Relaxed structures: In0.5625Ga0.4375As/Al0.5Ga0.5As0.125Sb0.875 on InP(001)

Each layer is strained to the substrate's lattice, and an alloy is one quasirandom cell.

A superlattice of the two layers (Al14As27Ga21In13Sb21), relaxed in r2SCAN:
96
Lattice="8.3226 0 0 0 8.3226 0 0 0 36.4735" pbc="T T T"
In 0.006 4.177 0.727
Ga 4.148 4.172 0.729
In 4.179 0.001 0.831
In 8.296 8.296 0.853
As 2.171 4.237 2.192
As 6.149 4.158 2.214
As 2.082 8.232 2.381
As 6.231 0.009 2.451
Ga 6.219 2.155 3.716
Ga 2.099 6.173 3.702
Ga 6.219 6.174 3.69
In 2.091 2.136 3.761
As 8.314 6.128 5.047
As 4.165 6.141 5.079
As 4.277 2.182 5.205
As 8.199 2.19 5.176
Ga 4.198 4.203 6.589
Ga 8.283 4.202 6.579
In 4.2 8.284 6.596
In 8.275 8.282 6.592
As 2.08 4.17 7.891
As 6.241 4.269 8.01
As 2.086 0.009 8.103
As 6.227 8.219 8.222
In 6.226 2.146 9.582
In 2.106 2.16 9.58
In 2.104 6.181 9.575
Ga 6.229 6.179 9.569
As 8.215 6.203 10.989
As 0.003 2.105 11.117
As 4.28 6.121 11.077
As 4.17 2.212 11.202
Ga 4.218 4.209 12.643
In 4.206 8.289 12.573
In 8.277 8.273 12.581
In 8.275 4.2 12.653
As 2.183 4.288 14.034
As 2.083 8.206 14.079
As 6.238 0.001 14.219
As 6.149 4.168 14.211
In 2.101 2.096 15.477
Ga 2.113 6.237 15.523
Ga 6.222 2.067 15.585
Ga 6.219 6.261 15.581
As 0.029 6.248 16.916
As 4.219 2.055 17.022
As 8.264 2.074 16.984
As 4.141 6.269 16.959
Al 4.17 4.175 18.293
Al 8.319 4.176 18.283
Al 0.086 8.306 18.338
Ga 4.094 8.309 18.396
As 2.075 8.321 19.838
Sb 2.083 4.155 19.872
Sb 6.244 4.172 19.889
Sb 6.253 8.311 19.879
Ga 2.084 6.339 21.342
Al 2.096 1.961 21.356
Al 6.227 2.074 21.466
Al 6.24 6.247 21.472
Sb 0.03 2.056 22.99
Sb 0.041 6.264 22.985
Sb 4.122 6.259 23.001
Sb 4.132 2.061 23.054
Al 0.019 4.162 24.559
Ga 4.126 4.19 24.609
Ga 0.01 8.318 24.581
Ga 4.152 8.29 24.627
Sb 2.055 4.183 26.199
Sb 6.252 4.194 26.173
Sb 2.058 8.3 26.181
Sb 6.265 8.297 26.16
Ga 2.076 2.073 27.713
Al 6.247 2.065 27.729
Ga 1.989 6.25 27.803
Ga 6.337 6.268 27.813
Sb 4.137 2.049 29.295
Sb 0.024 2.055 29.309
As 0.017 6.276 29.3
Sb 4.149 6.262 29.292
Al 0.015 4.274 30.733
Al 4.153 4.158 30.84
Al 0.099 8.219 30.856
Ga 4.058 8.312 30.909
Sb 2.055 4.176 32.392
Sb 6.273 4.162 32.362
As 2.076 8.289 32.383
Sb 6.232 8.316 32.37
Al 2.081 1.964 33.861
Ga 2.109 6.327 33.903
Al 6.242 2.08 33.971
Al 6.211 6.235 33.951
Sb 0.008 6.287 35.446
Sb 0.033 2.026 35.488
Sb 4.129 2.134 35.54
Sb 4.151 6.199 35.551
